Relaxed surfaces of Zr3O (R32)

Miller indices refer to the conventional cell with roughly a = 5.5 Å, c = 30.5 Å. A slab's termination, or an adsorbate's site, needn't be the most stable one. Unless it was free, the lattice is the bulk crystal's, which may come from another functional.

A (11-26) slab (20 O and 60 Zr atoms), relaxed in LDA with the first 26 atoms held:
80
Lattice="9.603 0 0 3.201 11.6205 0 0 0 27.1862" pbc="T T F"
Zr 1.569 3.235 11.375
Zr 4.833 3.235 11.375
Zr 3.159 9.043 11.381
Zr 6.444 9.043 11.381
O 1.6 1.245 12.377
O 6.402 7.047 12.373
Zr 3.207 5.036 13.431
Zr 6.363 5.063 13.381
Zr 9.636 5.068 13.371
Zr 11.197 10.828 13.421
Zr 4.769 10.861 13.362
Zr 8.042 10.855 13.372
O 4.801 3.479 13.59
O 3.201 9.298 13.595
Zr 3.201 1.938 13.764
Zr 6.371 1.913 13.812
Zr 9.634 1.913 13.812
Zr 7.961 7.72 13.817
Zr 11.245 7.72 13.817
Zr 4.801 7.754 13.754
O 1.6 5.724 14.809
O 9.603 11.543 14.814
Zr 1.561 3.74 15.818
Zr 4.834 3.746 15.808
Zr 3.24 9.533 15.808
Zr 9.57 9.538 15.798
O 6.376 9.658 7.775
Zr 6.228 7.755 8.503
O 9.495 0.316 8.552
Zr 1.472 1.881 8.636
Zr 4.754 1.882 8.64
O 4.789 6.101 8.576
Zr 7.939 1.834 8.65
Zr 3.165 7.609 8.66
Zr 9.528 7.66 8.705
Zr 4.752 10.444 8.769
Zr 7.926 10.337 8.935
Zr 9.639 4.515 8.975
Zr 6.303 4.558 9.011
Zr 11.263 10.347 9.001
Zr 3.236 4.536 9.053
O 6.388 2.581 9.949
O 11.201 8.373 9.951
Zr 3.149 0.535 10.905
Zr 6.328 0.564 10.927
Zr 9.602 0.552 10.943
Zr 8.005 6.34 10.95
Zr 4.828 6.38 10.939
Zr 11.153 6.373 10.949
O 7.988 10.62 11.144
O 9.601 4.783 11.17
Zr 7.995 3.257 11.323
Zr 9.613 9.092 11.34
Zr 8.001 3.701 15.867
Zr 6.398 9.5 15.852
O 9.608 2.174 16.016
O 8.012 7.979 16.048
Zr 1.566 0.605 16.238
Zr 8.008 0.619 16.232
Zr 4.85 0.613 16.252
Zr 3.182 6.379 16.267
Zr 6.453 6.405 16.255
Zr 9.629 6.434 16.253
O 6.42 4.386 17.233
O 4.811 10.216 17.226
Zr 3.233 2.454 18.139
Zr 6.312 2.424 18.199
Zr 9.604 2.434 18.214
Zr 4.724 8.246 18.193
Zr 8.066 8.247 18.264
Zr 11.239 8.132 18.37
Zr 1.683 5.083 18.538
Zr 8.058 5.073 18.549
Zr 3.208 10.954 18.539
Zr 6.409 10.976 18.488
O 4.827 0.851 18.607
Zr 4.881 5.153 18.553
O 3.286 6.64 18.633
Zr 9.533 10.857 18.657
O 9.669 8.958 19.384

A (11-26) slab (20 O and 60 Zr atoms), relaxed in LDA with the first 32 atoms held:
80
Lattice="9.603 0 0 3.201 11.6205 0 0 0 26.1896" pbc="T T F"
Zr 6.369 0.563 10.926
Zr 9.642 0.558 10.935
Zr 4.834 6.391 10.935
Zr 11.164 6.385 10.945
Zr 3.195 0.531 10.985
Zr 8.009 6.358 10.995
O 9.603 4.802 11.154
O 8.002 10.621 11.159
Zr 8.002 3.261 11.328
Zr 9.603 9.077 11.317
Zr 1.569 3.235 11.375
Zr 4.833 3.235 11.375
Zr 3.159 9.043 11.381
Zr 6.444 9.043 11.381
O 1.6 1.245 12.377
O 6.402 7.047 12.373
Zr 3.207 5.036 13.431
Zr 6.363 5.063 13.381
Zr 9.636 5.068 13.371
Zr 11.197 10.828 13.421
Zr 4.769 10.861 13.362
Zr 8.042 10.855 13.372
O 4.801 3.479 13.59
O 3.201 9.298 13.595
Zr 3.201 1.938 13.764
Zr 6.371 1.913 13.812
Zr 9.634 1.913 13.812
Zr 7.961 7.72 13.817
Zr 11.245 7.72 13.817
Zr 4.801 7.754 13.754
O 1.6 5.724 14.809
O 9.603 11.543 14.814
O 1.642 3.825 7.788
O 6.415 9.675 7.761
Zr 1.454 1.944 8.546
Zr 6.288 7.774 8.515
O 9.547 0.327 8.575
O 4.834 6.127 8.588
Zr 4.765 1.856 8.69
Zr 7.97 1.851 8.679
Zr 3.224 7.665 8.679
Zr 9.548 7.69 8.691
Zr 3.202 4.619 8.829
Zr 4.793 10.447 8.753
Zr 9.653 4.544 8.935
Zr 7.947 10.353 8.941
Zr 6.309 4.563 9.022
Zr 11.281 10.373 9.015
O 11.215 8.386 9.943
O 6.395 2.59 9.96
Zr 1.555 3.735 15.799
Zr 4.846 3.738 15.809
Zr 3.255 9.528 15.814
Zr 9.582 9.546 15.788
Zr 8.003 3.717 15.897
Zr 6.402 9.518 15.877
O 9.601 2.174 16.028
O 8.022 7.988 16.032
Zr 4.823 0.593 16.243
Zr 7.975 0.629 16.239
Zr 9.602 6.409 16.21
Zr 1.535 0.592 16.253
Zr 3.172 6.371 16.258
Zr 6.437 6.425 16.282
O 6.397 4.391 17.25
O 4.801 10.217 17.248
Zr 3.22 2.451 18.147
Zr 11.27 8.209 18.148
Zr 6.29 2.409 18.207
Zr 9.59 2.444 18.228
Zr 4.722 8.23 18.204
Zr 8.028 8.271 18.215
Zr 1.592 5.114 18.52
Zr 4.82 5.134 18.549
Zr 9.538 10.895 18.507
Zr 6.354 10.992 18.543
O 4.769 0.852 18.607
Zr 8.002 5.092 18.598
O 3.229 6.632 18.623
Zr 3.167 10.896 18.582

A (0001) slab (4 O and 12 Zr atoms), relaxed in LDA with the first 8 atoms held:
16
Lattice="5.5443 0 0 -2.7721 4.8015 0 0 0 23.9416" pbc="T T F"
Zr 1.89 0.006 10.063
Zr 4.594 1.633 10.063
Zr 1.833 3.162 10.063
O 0 3.201 11.325
Zr 0.876 1.6 12.606
Zr -1.824 3.243 12.606
Zr 0.948 4.76 12.606
O 0 0 13.887
Zr 3.699 0.018 7.6
Zr 0.938 1.589 7.6
Zr 3.679 3.194 7.6
O 2.772 1.6 8.831
Zr 1.846 0.061 15.115
Zr 4.569 1.568 15.115
Zr 1.902 3.173 15.115
O 2.772 1.6 16.1

A (10-10) slab (28 O and 84 Zr atoms), relaxed in LDA:
112
Lattice="5.5443 0 0 0 30.6378 0 0 0 24.6864" pbc="T T F"
O 2.805 14.054 7.646
O 2.796 26.795 7.644
Zr 0.989 0.135 7.676
O 2.747 1.275 7.652
Zr 4.455 2.535 7.708
Zr 0.967 5.093 7.674
Zr 4.395 7.74 7.679
O 2.698 8.947 7.653
Zr 0.978 10.118 7.674
Zr 4.515 12.883 7.678
Zr 1.095 15.292 7.7
Zr 4.521 17.861 7.672
Zr 1.118 20.471 7.694
Zr 4.616 22.832 7.692
Zr 1.096 25.59 7.662
Zr 4.568 27.917 7.675
Zr 3.801 25.463 9.046
Zr 1.82 2.583 9.141
O 5.406 6.374 9.07
Zr 1.696 7.639 9.083
Zr 3.692 10.258 9.079
O 5.523 11.503 9.083
Zr 1.816 12.742 9.072
O 0.065 19.14 9.068
O 0.104 24.214 9.05
Zr 1.885 28.113 9.112
Zr 3.661 30.605 9.109
Zr 3.579 5.104 9.186
Zr 3.724 15.346 9.162
Zr 1.905 17.854 9.187
Zr 3.761 20.403 9.21
Zr 1.95 22.976 9.188
Zr 0.82 5.1 10.702
Zr 4.571 7.674 10.733
Zr 0.839 10.215 10.737
Zr 4.673 12.809 10.735
Zr 4.683 17.86 10.704
Zr 1.004 20.426 10.707
Zr 4.702 22.973 10.721
Zr 0.928 25.553 10.704
Zr 0.944 0.023 10.782
Zr 4.5 2.551 10.797
O 2.675 3.835 10.773
Zr 1.031 15.321 10.817
O 2.837 16.608 10.773
O 2.851 21.694 10.765
Zr 4.573 28.07 10.776
O 2.76 29.368 10.754
Zr 1.742 2.575 12.331
Zr 3.551 5.106 12.343
O 5.491 8.941 12.33
Zr 3.771 15.348 12.344
Zr 3.74 20.425 12.343
Zr 1.965 22.969 12.329
Zr 3.771 25.503 12.343
O 0.024 26.803 12.324
Zr 1.833 28.085 12.301
Zr 3.689 30.623 12.316
O 5.491 1.271 12.357
Zr 1.742 7.638 12.356
Zr 3.689 10.227 12.37
Zr 1.833 12.765 12.385
O 0.024 14.047 12.363
Zr 1.965 17.881 12.357
Zr 0.839 -0.002 13.949
O 2.675 6.378 13.914
Zr 4.5 7.662 13.89
Zr 0.944 10.189 13.904
O 2.76 11.482 13.932
Zr 4.573 12.78 13.91
O 2.851 19.156 13.922
O 2.837 24.242 13.914
Zr 1.031 25.529 13.869
Zr 4.571 2.539 13.953
Zr 0.82 5.112 13.985
Zr 0.928 15.298 13.982
Zr 4.702 17.878 13.966
Zr 1.004 20.424 13.98
Zr 4.683 22.99 13.983
Zr 4.673 28.041 13.951
Zr 3.579 5.109 15.501
Zr 1.82 7.629 15.545
Zr 1.95 17.874 15.498
Zr 3.761 20.448 15.476
Zr 1.905 22.996 15.499
Zr 3.724 25.504 15.525
Zr 1.696 2.573 15.604
O 5.406 3.839 15.617
Zr 3.661 10.245 15.578
Zr 1.885 12.738 15.574
Zr 3.801 15.387 15.641
O 0.104 16.636 15.636
O 0.065 21.711 15.618
Zr 1.816 28.108 15.615
O 5.523 29.348 15.603
Zr 3.692 30.592 15.608
Zr 0.978 0.095 17.012
O 2.698 1.266 17.034
Zr 4.395 2.473 17.008
Zr 0.967 5.119 17.012
Zr 4.455 7.678 16.979
O 2.747 8.938 17.034
Zr 0.989 10.078 17.011
Zr 4.568 12.934 17.012
O 2.796 14.055 17.042
Zr 1.096 15.26 17.024
Zr 4.616 18.019 16.994
Zr 1.118 20.379 16.993
Zr 4.521 22.989 17.014
Zr 1.095 25.559 16.986
O 2.805 26.796 17.04
Zr 4.515 27.967 17.009

A (11-23) slab (16 O and 48 Zr atoms), relaxed in LDA with the first 24 atoms held:
64
Lattice="9.603 0 0 -1.6005 10.5821 0 0 0 25.1916" pbc="T T F"
O 4.801 10.356 11.001
Zr 3.201 8.897 11.525
Zr 0.031 8.883 11.577
Zr 6.371 8.883 11.577
O 3.201 2.239 11.67
Zr 1.568 6.179 11.754
Zr 4.841 6.176 11.765
Zr 7.996 6.161 11.82
O 0 4.712 12.341
Zr 1.6 3.246 12.851
Zr 4.76 3.227 12.92
Zr 8.044 3.227 12.92
O 6.402 7.177 13.01
Zr 3.162 0.541 13.108
Zr 6.435 0.544 13.097
Zr 0.006 0.526 13.163
O 0 9.63 13.676
Zr 8.002 8.171 14.2
O 8.002 1.513 14.345
Zr 1.569 8.157 14.252
Zr 4.833 8.157 14.252
Zr 0.039 5.45 14.441
Zr 6.369 5.453 14.43
Zr 3.195 5.435 14.495
Zr 8.02 4.621 7.622
Zr 4.823 4.568 7.663
Zr 6.435 2.029 7.836
Zr 0.014 1.98 7.882
Zr 3.25 2.008 7.911
Zr 1.62 4.496 7.861
O 6.432 8.669 7.983
O 1.643 0.513 8.172
Zr 8.013 9.671 8.765
Zr 4.843 9.616 8.871
O 8.028 2.956 9.027
Zr 6.357 6.869 8.962
Zr 1.513 9.634 8.955
Zr -0.027 6.84 9.202
Zr 3.223 6.881 9.231
O 4.818 5.408 9.68
Zr 6.419 3.962 10.199
Zr -0.071 3.934 10.271
Zr 3.267 3.978 10.302
O 1.596 7.918 10.3
Zr 7.985 1.214 10.394
Zr 1.657 1.295 10.397
Zr 4.821 1.266 10.47
O 4.801 4.019 15.019
Zr 6.378 2.53 15.441
Zr -0.116 2.487 15.723
Zr 3.261 2.537 15.661
O 1.615 6.452 15.663
Zr 6.321 10.343 15.695
Zr 0.023 10.342 15.786
Zr 3.199 10.362 15.956
O 4.827 8.921 16.499
O 3.144 0.756 16.676
Zr -0.005 7.39 16.807
Zr 3.221 7.441 16.772
Zr 6.405 7.409 16.772
Zr 8.011 4.73 17.014
Zr 1.53 4.754 17.032
Zr 4.81 4.847 17.043
O 0.012 3.541 17.563

A (1 1 -2 12) slab (24 O and 72 Zr atoms), relaxed in LDA with the first 32 atoms held:
96
Lattice="9.603 0 0 3.201 15.0749 0 0 0 25.0841" pbc="T T F"
Zr 3.243 4.801 11.305
Zr 9.561 4.801 11.305
Zr 6.402 4.854 11.256
Zr 6.371 12.343 11.301
Zr 9.634 12.343 11.301
Zr 3.201 12.382 11.264
O 3.201 2.591 11.598
O 4.801 6.366 11.605
O 6.402 10.136 11.606
O 4.801 13.897 11.598
Zr 3.162 0.388 11.912
Zr 6.435 0.396 11.904
Zr 3.195 7.87 11.935
Zr 6.369 7.92 11.889
Zr 9.642 7.912 11.897
Zr 9.609 0.347 11.95
Zr 1.6 2.815 13.134
Zr 8.002 10.343 13.142
Zr 4.76 2.762 13.183
Zr 8.044 2.762 13.183
Zr 4.833 10.304 13.179
Zr 11.172 10.304 13.179
O 8.002 0.552 13.476
O 9.603 4.327 13.483
O 11.203 8.097 13.484
O 9.603 11.858 13.476
Zr 7.996 5.831 13.813
Zr 1.568 5.881 13.767
Zr 4.841 5.873 13.775
Zr 4.834 13.432 13.782
Zr 8.009 13.382 13.828
Zr 11.164 13.424 13.79
Zr 3.332 8.779 7.642
Zr 3.107 1.296 7.684
Zr 6.422 1.313 7.686
O 1.65 2.953 7.723
Zr 9.604 8.873 7.676
O 4.765 10.516 7.733
Zr 9.61 1.328 7.756
Zr 6.413 9.012 7.782
O 3.238 6.709 7.948
O 6.401 14.275 7.975
Zr 3.095 4.571 8.135
Zr 6.209 12.169 8.096
Zr 6.357 4.309 8.272
Zr 9.607 4.326 8.253
Zr 9.468 11.833 8.293
Zr 3.147 11.869 8.254
Zr 1.576 6.834 9.339
Zr 4.808 6.815 9.421
Zr 8.039 6.817 9.408
Zr 11.123 14.343 9.436
Zr 4.756 14.358 9.412
Zr 8.006 14.38 9.381
O 8.012 4.591 9.703
O 11.174 12.137 9.709
O 6.387 0.838 9.785
O 9.597 8.369 9.778
Zr 4.804 2.376 10.042
Zr 7.978 2.377 10.038
Zr 1.666 2.469 10.016
Zr 11.186 9.915 10
Zr 4.82 9.977 10.035
Zr 8.002 9.895 10.057
Zr 6.384 0.803 15.014
Zr 6.373 8.305 15.032
Zr 9.568 0.683 15.064
Zr 3.198 0.77 15.074
Zr 9.661 8.246 15.061
Zr 3.193 8.319 15.053
O 4.791 2.318 15.305
O 4.801 9.846 15.294
O 6.391 6.098 15.372
O 6.418 13.619 15.384
Zr 6.365 11.409 15.648
Zr 3.197 3.838 15.708
Zr 6.33 3.878 15.667
Zr 9.573 3.878 15.672
Zr 3.251 11.386 15.733
Zr 9.604 11.396 15.664
Zr 4.714 6.388 16.796
Zr 7.953 6.375 16.835
Zr 4.824 13.885 16.838
Zr 8.129 13.924 16.774
Zr 1.421 6.095 16.953
Zr 11.353 13.601 16.979
O 1.613 3.976 17.132
O 11.184 11.467 17.108
Zr 7.988 1.702 17.301
O 9.631 7.734 17.347
Zr 8.023 9.357 17.324
O 9.603 0.172 17.361
Zr 4.781 1.807 17.398
Zr 1.452 1.905 17.442
Zr 4.862 9.357 17.401
Zr 11.135 9.375 17.416
